Relaxed structures: Fm-3m AgCl(100) on F-43m GaAs(100)

2 cells of AgCl(100) on 2 of GaAs(100), with [010] along [001]; the film is strained by +2.7% and +2.7% in the plane and −2.4% along its normal. The learned potential PET-MAD placed the film on the substrate, for up to three pairs of terminations. DFT then relaxed up to 6 Å on each side of the interface, with the rest of the substrate held and the rest of the film rigid, and the same atoms of each slab alone.

The interface (16 Ag, 16 As, 16 Cl and 16 Ga atoms), relaxed in r2SCAN+rVV10:
64
Lattice="3.9949 3.9949 0 -3.9949 3.9949 0 0 0 56" pbc="T T F"
Ga -3.994 3.994 7.266
As -0.006 2.286 7.361
As -0.003 5.702 7.361
Ga 1.994 1.995 8.869
Ga 1.993 5.991 8.868
As -2 3.992 10.316
As 1.999 3.991 10.315
Ga 0 0 11.724
Ga 0 3.995 11.724
As 0 1.998 13.136
As 0 5.992 13.136
Ga -1.998 1.998 14.549
Ga 1.998 1.998 14.549
As -1.998 3.995 15.961
As 1.997 3.995 15.961
Ga 0 0 17.374
Ga 0 3.995 17.374
As 0 1.998 18.786
As 0 5.992 18.786
Ga -1.998 1.998 20.198
Ga 1.998 1.998 20.198
As -1.998 3.995 21.611
As 1.997 3.995 21.611
Ga 0 3.995 23.012
Ga 3.994 3.995 23.031
As -0.003 2.011 24.427
As -0.003 5.978 24.428
Ga 1.994 1.997 25.848
Ga 1.994 5.991 25.848
As -2.251 3.995 27.277
As 2.24 3.994 27.278
Ga -0.006 3.994 27.993
Cl -0.008 2.33 29.943
Ag -2.542 3.995 29.854
Ag 2.527 3.992 29.856
Cl -0.006 5.657 29.942
Cl -2.175 3.989 32.511
Cl 2.155 3.988 32.511
Ag -0.011 2.213 32.563
Ag -0.009 5.763 32.562
Cl -0.015 1.988 35.198
Ag -2.012 3.986 35.198
Ag 1.983 3.986 35.198
Cl -0.014 5.983 35.198
Ag -0.015 1.988 37.884
Cl -2.012 3.986 37.884
Cl 1.983 3.986 37.884
Ag -0.014 5.983 37.884
Cl -0.015 1.988 40.57
Ag -2.012 3.986 40.57
Ag 1.983 3.986 40.57
Cl -0.014 5.983 40.57
Ag -0.015 1.988 43.256
Cl -2.012 3.986 43.256
Cl 1.983 3.986 43.256
Ag -0.014 5.983 43.256
Cl -0.001 2.006 45.907
Cl -0.001 6.001 45.907
Ag -1.996 4 46.026
Ag 1.999 4 46.026
Ag 0.004 2.014 48.558
Ag 0.004 6.009 48.558
Cl -1.999 4.014 48.747
Cl 1.996 4.014 48.747

The strained slab of Fm-3m AgCl(100) alone (16 Ag and 16 Cl atoms), relaxed in r2SCAN+rVV10:
32
Lattice="3.9949 3.9949 0 -3.9949 3.9949 0 0 0 33.6" pbc="T T F"
Cl -0.036 2.651 7.322
Cl -0.036 6.648 7.32
Ag -2.032 4.892 7.675
Ag 1.959 4.89 7.673
Ag -0.038 1.953 9.963
Ag -0.035 5.948 9.962
Cl -2.033 3.949 10.132
Cl 1.963 3.948 10.132
Cl -0.027 1.966 12.76
Ag -2.024 3.963 12.76
Ag 1.971 3.964 12.76
Cl -0.027 5.961 12.76
Ag -0.027 1.966 15.446
Cl -2.024 3.963 15.446
Cl 1.971 3.964 15.446
Ag -0.027 5.961 15.446
Cl -0.027 1.966 18.132
Ag -2.024 3.963 18.132
Ag 1.971 3.964 18.132
Cl -0.027 5.961 18.132
Ag -0.027 1.966 20.818
Cl -2.024 3.963 20.818
Cl 1.971 3.964 20.818
Ag -0.027 5.961 20.818
Cl -0.013 1.984 23.469
Cl -0.013 5.979 23.469
Ag -2.008 3.978 23.588
Ag 1.987 3.978 23.588
Ag -0.008 1.992 26.12
Ag -0.008 5.987 26.12
Cl -2.011 3.992 26.309
Cl 1.984 3.992 26.309

The interface (16 Ag, 16 As, 16 Cl and 16 Ga atoms), relaxed in r2SCAN+rVV10:
64
Lattice="3.9949 3.9949 0 -3.9949 3.9949 0 0 0 57.6" pbc="T T F"
As 0.002 5.972 6.75
Ga -1.498 5.989 8.536
Ga 1.494 5.989 8.542
As -1.999 3.994 9.862
As 1.998 3.991 9.863
Ga 0 0.022 11.295
Ga -0.001 3.974 11.294
As 0 1.998 12.71
As 0 5.992 12.71
Ga -1.998 1.998 14.122
Ga 1.998 1.998 14.122
As -1.998 3.995 15.535
As 1.997 3.995 15.535
Ga 0 0 16.947
Ga 0 3.995 16.947
As 0 1.998 18.36
As 0 5.992 18.36
Ga -1.998 1.998 19.772
Ga 1.998 1.998 19.772
As -1.998 3.995 21.184
As 1.997 3.995 21.184
Ga 0 0 22.597
Ga 0 3.995 22.597
As -0.004 1.999 24.017
As -0.006 5.993 24.007
Ga 2.004 2.004 25.428
Ga 1.98 5.999 25.424
As -2.009 4.001 26.858
As 1.99 4.004 26.857
Ga -0.009 0.456 28.203
Ga -0.009 3.558 28.194
As -0.019 2.013 29.989
Ag -1.876 6.026 31.311
Ag -1.996 2.037 31.616
Cl -0.008 4.337 31.963
Cl -0.013 7.706 31.978
Cl -1.93 2.044 34.479
Cl 1.902 2.043 34.497
Ag 3.973 3.991 34.547
Ag -0.021 4.096 34.542
Cl -0.01 0.059 37.168
Ag -2.007 2.056 37.168
Ag 1.988 2.056 37.168
Cl -0.01 4.053 37.168
Ag -0.01 0.059 39.854
Cl -2.007 2.056 39.854
Cl 1.988 2.056 39.854
Ag -0.01 4.053 39.854
Cl -0.01 0.059 42.54
Ag -2.007 2.056 42.54
Ag 1.988 2.056 42.54
Cl -0.01 4.053 42.54
Ag -0.01 0.059 45.226
Cl -2.007 2.056 45.226
Cl 1.988 2.056 45.226
Ag -0.01 4.053 45.226
Cl 0.004 0.076 47.878
Cl 0.004 4.071 47.878
Ag -1.991 2.07 47.996
Ag 2.004 2.07 47.996
Ag 0.009 0.084 50.529
Ag 0.009 4.079 50.529
Cl -1.994 2.084 50.718
Cl 2.001 2.084 50.718
